Relaxed point defects in Al3CdSiP5 (P21)

Each is one defect in a periodic cell, named by the atoms that it adds and removes. Nearby atoms may have rearranged, and its site needn't be the most stable one. Unless it was free, the lattice is the bulk crystal's, which may come from another functional.

One Cd vacancy (Al24Cd7P40Si8, net moment 2 μB), relaxed in r2SCAN:
79
Lattice="7.8279 -6.39 -0.0015 7.8279 6.39 -0.0015 13.6943 0 16.6501" pbc="T T T"
P 8.044 -4.064 1.084
Al 7.802 -0.04 1.14
P 8.099 2.334 1.086
P 11.533 2.32 1.083
P 11.626 -4.014 1.193
Al 11.846 -0.07 1.183
Al 15.568 -0.055 1.169
Al 3.957 0.005 1.156
P 9.798 -0.961 1.99
P 9.788 5.451 1.989
Cd 5.885 -3.211 2.207
Si 9.802 -3.206 2.21
Si 9.817 3.217 2.231
P 13.718 -0.862 2.381
P 5.879 -0.669 2.37
P 13.648 -4.11 4.335
P 9.761 -3.822 4.377
Cd 9.773 0.006 4.355
Cd 17.582 0.017 4.361
P 9.785 2.563 4.381
Si 5.855 0.034 4.527
Si 13.693 -0.029 4.459
P 13.663 2.24 4.561
Al 15.558 -3.189 5.415
Al 11.789 -3.198 5.494
P 11.877 -0.816 5.535
Al 15.589 3.204 5.509
P 11.863 5.578 5.54
P 7.672 -0.802 5.563
P 15.493 -0.816 5.56
Al 11.768 3.196 5.578
P 15.643 -3.987 7.666
Al 11.773 0.01 7.745
Al 19.599 0.016 7.748
P 15.663 2.401 7.729
P 11.731 -3.986 7.774
Al 7.771 0.016 7.79
Al 15.598 0.009 7.785
P 11.719 2.4 7.832
Al 13.728 -3.181 8.835
Al 17.551 -3.177 8.846
P 9.796 -0.789 8.814
P 17.622 -0.789 8.813
P 13.662 -0.793 8.922
P 21.489 -0.793 8.92
Al 13.734 3.209 8.87
Al 17.58 3.211 8.855
P 17.469 -4.004 11.075
Al 9.762 -0.001 11.072
Al 13.727 0.005 11.142
Al 17.591 -0.001 11.071
Al 21.555 0.002 11.14
P 13.845 2.386 11.107
P 17.495 2.385 11.082
P 21.657 2.385 11.07
Si 15.647 -3.19 12.111
P 15.673 -0.932 12.074
P 23.504 -0.932 12.074
Si 15.679 3.199 12.131
Cd 19.567 -3.176 12.296
P 11.733 -0.616 12.306
P 19.561 -0.621 12.306
Cd 19.577 3.22 12.305
P 15.689 2.568 14.315
P 23.476 2.564 14.287
Cd 15.661 0.021 14.44
Cd 23.496 0.015 14.442
Si 19.562 -0.013 14.493
Si 27.388 -0.011 14.492
P 19.568 -4.141 14.671
P 19.572 2.243 14.672
Al 17.58 -3.193 15.536
Al 21.567 -3.203 15.534
Al 21.54 3.217 15.529
P 17.779 -0.818 15.586
P 21.359 -0.826 15.56
P 25.61 -0.818 15.583
Al 17.625 3.202 15.602
P 21.358 5.579 15.565
